Relaxed structures from a DFT study of the etch step (*NH)2(*O)SiF + HF(g) → (*NH)(*O)SiF2 + *NH2 (HF breaking the Si-N back bond, with a neighbouring group of the surface as the proton's relay) on amorphous Si2N2O with 1.7 NH2, 3.4 OH and 3.4 NH per nm²

They can include metastable forms and reference structures, such as a clean host or a free molecule. Learned potentials proposed many of the starting structures, and made any amorphous part.

A slab (F2H24N38O17Si35), relaxed in r2SCAN+rVV10 with the first 43 atoms held:
116
Lattice="10.922 0 0 0.0679 10.7905 0 0 0 25" pbc="T T F"
H 0.708 9.594 6
H 10.115 7.177 6.79
N 0.896 10.101 6.853
H 7.608 5.787 6.981
H 4.85 7.588 7.139
H 3.106 3.447 7.18
H 0.412 4.178 7.15
H 6.426 8.573 7.28
H 3.903 5.499 7.486
H 7.761 3.693 7.649
O 9.733 1.228 7.785
H 4.053 0.94 7.923
N 7.094 8.241 7.956
Si 10.594 10.637 7.956
N 2.712 3.195 8.079
Si 4.576 6.609 8.206
Si 7.427 6.565 8.23
Si 10.137 7.73 8.165
N 9.49 9.339 8.226
N 7.232 0.273 8.261
Si 1.631 9.395 8.302
H 3.095 9.39 8.338
N 7.762 3.068 8.436
Si 1.142 3.917 8.402
H 6.286 0.528 8.525
Si 8.35 1.5 8.583
N 0.922 7.84 8.628
Si 3.59 1.934 8.909
Si 7.85 9.495 8.861
N 6.018 6.035 9.082
N 8.939 6.819 9.06
N 0.775 10.541 9.269
N 3.588 7.161 9.469
O 0.424 2.97 9.571
N 1.164 5.246 9.554
Si 1.85 6.815 9.665
O 4.874 2.335 9.835
O 2.588 1.441 10.069
Si 8.107 3.356 10.133
N 8.503 1.684 10.304
N 9.365 4.446 10.44
Si 9.002 6.091 10.548
Si 0.161 4.258 10.594
Si 1.465 0.429 10.613
N 7.656 9.667 10.609
Si 6.16 5.464 10.72
N 6.689 3.831 10.951
Si 3.834 7.164 11.188
Si 7.774 0.543 11.262
Si 5.57 2.57 11.284
O 10.333 6.607 11.3
O 2.446 10.01 11.271
N 7.508 6.331 11.359
N 2.102 7.237 11.35
O 4.791 5.876 11.49
N 0.454 1.022 11.907
N 6.276 1.122 11.976
Si 1.805 8.756 12.076
N 0.139 9.088 12.112
O 4.398 8.348 12.154
O 4.578 3.368 12.265
N 0.399 4.008 12.339
Si 7.961 9.214 12.31
N 8.809 10.727 12.537
Si 10.414 7.619 12.581
Si 10.475 10.601 12.706
Si 0.843 2.415 12.875
Si 7.961 6.431 13.003
N 8.811 7.917 12.97
Si 5.909 0.18 13.44
N 2.457 2.272 13.35
N 6.622 9.339 13.389
Si 3.723 3.368 13.608
Si 10.658 5.036 13.71
N 8.906 5.158 13.686
N 0.336 6.693 13.733
N 2.325 8.616 13.724
Si 3.987 8.981 13.657
N 4.288 10.692 13.706
O 3.368 4.855 14.153
O 10.922 2.134 14.268
N 6.827 6.476 14.262
O 10.711 10.458 14.342
Si 3.255 1.14 14.41
O 6.602 0.944 14.728
Si 6.459 8.121 14.689
N 4.417 2.394 14.843
O 6.812 3.675 14.774
Si 1.402 7.587 14.77
Si 7.644 5.066 14.943
N 4.804 8.305 14.987
Si 0.353 0.871 15.239
N 0.322 4.527 15.229
Si 6.052 2.355 15.355
N 2.033 0.638 15.497
H 10.835 9.028 15.52
H 0.1 3.626 15.61
H 4.295 7.664 15.578
Si 3.238 5.232 15.72
H 0.226 5.243 15.935
N 2.386 6.675 15.854
O 0.551 8.41 15.904
O 7.439 8.467 15.96
H 2.303 10.659 16.127
H 7.502 9.404 16.166
F 4.707 5.44 16.304
N 8.044 5.273 16.567
O 10.539 1.005 16.677
H 9.579 1.068 16.668
F 2.69 4.105 16.682
H 2.193 6.972 16.804
H 8.368 6.17 16.895
N 6.4 2.306 17.027
H 8.341 4.506 17.147
H 6.213 3.161 17.535
H 6.048 1.523 17.56
